Relaxed surfaces of La2Ta2O7Cl2 (P42/m)

Miller indices refer to the conventional cell with roughly a = 14.6 Å, c = 3.9 Å. A slab's termination, or an adsorbate's site, needn't be the most stable one. Unless it was free, the lattice is the bulk crystal's, which may come from another functional.

A (001) slab (24 Cl, 24 La, 84 O and 24 Ta atoms), relaxed in r2SCAN:
156
Lattice="14.7292 0 0 0 14.7292 0 0 0 25.3743" pbc="T T F"
O 0.335 6.257 7.342
O 14.395 8.472 7.342
O 11.969 5.411 7.389
O 2.76 9.318 7.389
O 2.965 3.679 7.532
O 11.764 11.05 7.532
Cl 12.734 1.188 7.724
Cl 6.804 5.041 7.675
Cl 7.925 9.688 7.675
Cl 1.995 13.541 7.724
O 9.722 2.083 7.754
La 9.742 4.352 7.793
La 4.987 10.378 7.793
O 5.007 12.646 7.754
La 3.672 1.39 7.918
O 6.011 1.37 7.94
O 2.723 6.483 7.889
Ta 13.149 6.72 7.924
Ta 1.581 8.009 7.924
O 12.006 8.246 7.889
La 11.057 13.339 7.918
O 8.718 13.359 7.94
Ta 1.533 4.772 8.045
Ta 13.196 9.958 8.045
O 14.694 3.82 8.092
O 0.035 10.909 8.092
Ta 9.856 1.645 9.562
La 4.501 4.944 9.601
La 10.228 9.786 9.601
Ta 4.873 13.085 9.562
Ta 6.635 1.601 9.659
O 8.067 2.895 9.72
O 10.785 3.462 9.698
O 13.332 6.4 9.724
Cl 9.577 6.549 9.683
Cl 5.152 8.18 9.683
O 1.397 8.33 9.724
O 3.945 11.267 9.698
O 6.662 11.834 9.72
Ta 8.094 13.128 9.659
O 10.792 0.017 9.752
O 8.345 0.481 9.794
Cl 1.489 1.752 9.819
O 4.871 2.679 9.783
La 13.303 3.305 9.782
O 1.939 4.93 9.846
O 12.791 9.799 9.846
La 1.427 11.424 9.782
O 9.858 12.05 9.783
Cl 13.24 12.977 9.819
O 6.384 14.248 9.794
O 3.937 14.713 9.752
O 9.839 1.933 11.635
O 12.181 4.959 11.644
Cl 6.506 5.261 11.649
Cl 8.224 9.468 11.649
O 2.548 9.771 11.644
O 4.89 12.796 11.635
O 6.235 1.44 11.687
La 3.642 1.523 11.712
O 0.064 3.804 11.733
O 3.438 4.02 11.728
La 9.678 4.399 11.688
O 0.424 6.329 11.713
O 14.305 8.4 11.713
La 5.051 10.33 11.688
O 11.291 10.71 11.728
O 14.665 10.925 11.733
La 11.088 13.206 11.712
O 8.494 13.289 11.687
Cl 12.927 1.383 11.788
Ta 13.111 6.638 11.822
Ta 1.618 8.091 11.822
Cl 1.802 13.346 11.788
Ta 1.61 4.815 11.867
O 2.862 6.678 11.851
O 11.868 8.052 11.851
Ta 13.119 9.914 11.867
Ta 9.914 1.61 13.507
O 8.052 2.862 13.523
O 6.678 11.868 13.523
Ta 4.815 13.119 13.507
O 10.925 0.064 13.641
Ta 6.638 1.618 13.553
Cl 1.383 1.802 13.587
O 10.71 3.438 13.647
O 4.02 11.291 13.647
Cl 13.346 12.927 13.587
Ta 8.091 13.111 13.553
O 3.804 14.665 13.641
O 8.4 0.424 13.661
O 4.959 2.548 13.731
La 13.206 3.642 13.662
O 1.933 4.89 13.739
La 4.399 5.051 13.687
O 13.289 6.235 13.688
Cl 9.468 6.506 13.725
Cl 5.261 8.224 13.725
O 1.44 8.494 13.688
La 10.33 9.678 13.687
O 12.796 9.839 13.739
La 1.523 11.088 13.662
O 9.771 12.181 13.731
O 6.329 14.305 13.661
O 9.799 1.939 15.528
O 4.93 12.791 15.528
La 3.305 1.427 15.592
Cl 12.977 1.489 15.555
O 0.017 3.937 15.623
O 12.05 4.871 15.591
O 0.481 6.384 15.58
O 14.248 8.345 15.58
O 2.679 9.858 15.591
O 14.713 10.792 15.623
Cl 1.752 13.24 15.555
La 11.424 13.303 15.592
O 6.4 1.397 15.651
O 3.462 3.945 15.677
Cl 6.549 5.152 15.692
Ta 13.128 6.635 15.716
O 2.895 6.662 15.655
Ta 1.601 8.094 15.716
O 11.834 8.067 15.655
Cl 8.18 9.577 15.692
O 11.267 10.785 15.677
O 8.33 13.332 15.651
La 9.786 4.501 15.773
Ta 1.645 4.873 15.812
Ta 13.085 9.856 15.812
La 4.944 10.228 15.773
O 3.82 0.035 17.283
Ta 9.958 1.533 17.329
Ta 4.772 13.196 17.329
O 10.909 14.694 17.283
O 13.359 6.011 17.435
O 1.37 8.718 17.435
Ta 6.72 1.581 17.45
O 8.246 2.723 17.486
La 13.339 3.672 17.456
La 1.39 11.057 17.456
O 6.483 12.006 17.486
Ta 8.009 13.149 17.45
Cl 1.188 1.995 17.65
O 2.083 5.007 17.621
La 4.352 4.987 17.581
La 10.378 9.742 17.581
O 12.646 9.722 17.621
Cl 13.541 12.734 17.65
Cl 9.688 6.804 17.7
Cl 5.041 7.925 17.7
O 11.05 2.965 17.842
O 3.679 11.764 17.842
O 8.472 0.335 18.032
O 5.411 2.76 17.985
O 9.318 11.969 17.985
O 6.257 14.395 18.032
